Relaxed structures: Pnma InSbS3(001) on P21/m In6S7(001)

1 cell of InSbS3(001) on 1 of In6S7(001), with [010] along [010]; the film is strained by +1.5% and −2.0% in the plane and +0.1% along its normal. The learned potential PET-MAD placed the film on the substrate, for up to three pairs of terminations. DFT then relaxed up to 6 Å on each side of the interface, with the rest of the substrate held and the rest of the film rigid, and the same atoms of each slab alone.

The interface (30 In, 46 S and 6 Sb atoms), relaxed in r2SCAN+rVV10:
82
Lattice="3.8858 0 0 0 9.1297 0 0 0 67.2" pbc="T T F"
S 2.909 2.043 7.096
In 0.966 0.602 8.124
S 2.907 8.005 8.322
In 2.911 3.387 9.227
In 2.91 6.072 9.937
S 0.969 2.06 10.245
S 0.967 6.822 11.412
In 2.925 0.191 11.784
S 2.914 3.964 12.791
In 0.971 5.416 13.631
S 0.971 1.024 13.861
S 2.914 7.007 14.84
In 2.914 2.481 14.857
S 0.971 4.149 15.935
In 0.971 8.675 15.919
S 2.914 1.002 16.914
In 2.914 5.74 17.145
S 0.971 7.192 17.984
In 0.971 1.531 19.18
S 2.914 4.174 19.213
In 0.971 5.013 20.628
S 2.914 8.974 20.851
In 0.971 7.532 21.758
S 0.971 2.985 22.28
In 2.914 1.302 23.024
S 2.914 5.826 23.712
S 0.971 8.881 23.905
In 0.971 4.276 24.593
S 2.914 2.593 25.337
In 2.914 7.176 25.859
S 0.971 5.734 26.766
In 2.914 0.565 26.989
S 0.971 1.404 28.404
In 2.914 4.047 28.437
S 2.914 7.516 29.634
In 0.971 8.967 30.473
S 0.971 4.576 30.703
S 2.914 1.429 31.682
In 2.914 6.032 31.699
In 0.971 3.097 32.761
S 0.971 7.7 32.777
S 2.914 4.553 33.756
In 2.914 0.162 33.987
S 0.971 1.614 34.826
In 0.971 5.276 35.931
S 2.914 7.795 36.119
S 2.914 3.458 37.465
In 0.971 8.517 37.61
In 0.971 2.074 38.307
S 0.971 6.476 39.11
In 2.914 4.901 39.706
S 0.97 3.323 40.533
S 0.97 9.033 41.393
Sb 2.913 1.366 42.334
S 2.913 5.857 42.448
In 0.97 7.343 43.315
S 0.97 2.858 43.972
S 2.913 9.034 44.369
In 2.913 4.649 44.745
S 0.97 6.087 45.575
Sb 0.97 1.583 46.126
S 2.912 3.121 46.876
S 2.913 7.68 48.047
Sb 0.969 6.173 48.823
S 0.973 1.444 49.237
In 2.914 0.04 50.185
S 2.916 4.558 50.571
S 0.97 7.417 51.019
In 0.971 2.797 51.405
S 2.912 1.4 52.351
Sb 2.913 5.798 52.768
S 0.97 4.287 53.541
S 0.97 8.855 54.734
Sb 2.913 1.262 55.482
S 2.913 5.893 55.942
In 0.971 7.306 56.823
S 0.971 2.928 57.227
S 2.913 -0.001 57.639
In 2.911 4.726 58.248
S 0.968 6.157 59.087
Sb 0.976 1.565 59.265
S 2.914 3.02 60.199

The strained slab of Pnma InSbS3(001) alone (6 In, 18 S and 6 Sb atoms), relaxed in r2SCAN+rVV10:
30
Lattice="3.8858 0 0 0 9.1297 0 0 0 32" pbc="T T F"
S 0.967 8.928 6.564
Sb 2.911 1.243 7.511
S 2.91 5.793 7.699
In 0.967 7.231 8.538
S 0.965 2.824 9.154
S 2.909 9.016 9.544
In 2.91 4.644 9.966
S 0.967 6.056 10.849
Sb 0.966 1.573 11.325
S 2.908 3.104 12.074
S 2.908 7.662 13.246
Sb 0.964 6.156 14.022
S 0.968 1.426 14.436
In 2.909 0.022 15.384
S 2.911 4.54 15.77
S 0.965 7.4 16.218
In 0.966 2.78 16.603
S 2.908 1.383 17.55
Sb 2.909 5.781 17.966
S 0.966 4.27 18.739
S 0.965 8.838 19.932
Sb 2.908 1.244 20.681
S 2.908 5.876 21.14
In 0.967 7.289 22.021
S 0.967 2.911 22.426
S 2.909 9.112 22.838
In 2.906 4.709 23.447
S 0.963 6.14 24.286
Sb 0.971 1.548 24.464
S 2.909 3.003 25.398
